Relaxed structures: In0.875Al0.125As0.25P0.75/InAs on InAs(001)

Each layer is strained to the substrate's lattice, and an alloy is one quasirandom cell.

Bulk In0.875Al0.125As0.25P0.75, strained in its (001) plane (2 Al, 4 As, 14 In and 12 P atoms), relaxed in r2SCAN+rVV10:
32
Lattice="8.6069 0 0 0 8.6069 0 0 0 11.2796" pbc="T T T"
In 4.325 0.018 0.605
In 8.592 8.583 0.628
In 4.328 4.288 0.695
In 8.587 4.322 0.721
As 2.161 0.002 2.099
P 2.171 4.303 2.129
As 6.452 8.598 2.13
P 6.44 4.31 2.155
In 2.174 2.177 3.583
In 6.438 2.183 3.58
In 2.182 6.432 3.606
In 6.434 6.422 3.6
P 8.604 2.171 4.949
P 4.312 2.065 5.035
P 8.594 6.436 4.987
P 4.327 6.544 5.071
Al 4.365 0.016 6.334
In 8.541 0.02 6.344
In 4.324 4.292 6.381
In 8.581 4.283 6.396
P 6.34 0.099 7.746
P 2.156 4.309 7.736
As 2.256 8.599 7.651
P 6.443 4.205 7.829
Al 6.385 2.148 9.088
In 2.21 2.177 9.124
In 6.431 6.464 9.122
In 2.169 6.428 9.154
As 8.495 2.164 10.438
P 4.414 2.177 10.475
P 8.597 6.437 10.522
P 4.309 6.432 10.559

A superlattice of the two layers (2 Al, 30 As, 46 In and 18 P atoms), relaxed in r2SCAN:
96
Lattice="8.6069 0 0 0 8.6069 0 0 0 35.1914" pbc="T T T"
In 0.005 8.599 0.637
In 4.302 8.605 0.63
In 4.296 4.307 0.726
In 0.01 4.309 0.763
As 2.155 8.596 2.142
As 6.456 8.603 2.123
P 2.173 4.316 2.195
P 6.437 4.308 2.154
In 2.176 2.172 3.612
In 6.434 2.183 3.588
In 6.438 6.424 3.602
In 2.175 6.438 3.657
P 8.597 2.171 4.962
P 8.58 6.437 5.014
P 4.317 2.064 5.052
P 4.338 6.546 5.086
Al 4.371 0.015 6.343
In 8.535 0.023 6.359
In 4.327 4.292 6.395
In 8.576 4.28 6.412
P 2.157 4.31 7.745
As 2.258 8.599 7.653
P 6.335 0.1 7.754
P 6.44 4.205 7.844
Al 6.38 2.145 9.089
In 2.212 2.172 9.127
In 6.427 6.467 9.129
In 2.17 6.433 9.158
As 8.491 2.153 10.426
P 4.417 2.173 10.478
P 8.594 6.447 10.518
P 4.31 6.437 10.569
In 4.33 0.023 11.898
In 8.587 8.587 11.914
In 4.337 4.285 11.972
In 8.579 4.317 11.965
As 2.159 0.013 13.38
P 2.153 4.292 13.358
P 6.459 4.307 13.424
As 6.453 8.602 13.435
In 2.149 2.202 14.848
In 2.161 6.407 14.828
In 6.461 2.197 14.875
In 6.451 6.408 14.882
P 0.009 2.167 16.278
P 4.298 2.17 16.272
P 0.016 6.44 16.263
P 4.291 6.436 16.277
In 4.298 0.001 17.668
In 0.007 4.307 17.7
In 4.298 4.301 17.71
In 0.007 8.603 17.671
As 2.153 0 19.195
As 2.15 4.303 19.22
As 6.459 4.304 19.208
As 6.456 8.606 19.183
In 2.151 2.146 20.72
In 6.458 2.146 20.711
In 2.152 6.461 20.719
In 6.457 6.461 20.712
As 4.307 2.149 22.232
As 8.606 2.149 22.236
As -0.001 6.458 22.234
As 4.306 6.457 22.232
In 4.305 4.304 23.748
In 0 0 23.752
In 4.305 0 23.75
In 0 4.304 23.75
As 2.153 0 25.266
As 6.455 0 25.267
As 2.154 4.304 25.268
As 6.455 4.304 25.269
In 2.154 2.149 26.783
In 6.455 2.149 26.784
In 2.154 6.458 26.785
In 6.455 6.457 26.785
As 0.001 2.146 28.299
As 4.305 2.145 28.302
As 0.001 6.46 28.3
As 4.305 6.461 28.304
In 0 0 29.825
In 4.306 0.001 29.832
In 0 4.303 29.805
In 4.306 4.302 29.808
As 2.15 0.001 31.349
As 2.151 4.302 31.315
As 6.458 4.301 31.319
As 6.46 0.001 31.355
In 2.145 2.167 32.849
In 2.151 6.439 32.844
In 6.463 2.168 32.858
In 6.458 6.438 32.851
As 0.006 2.185 34.381
As 4.299 2.18 34.359
As 0.005 6.419 34.367
As 4.301 6.429 34.355
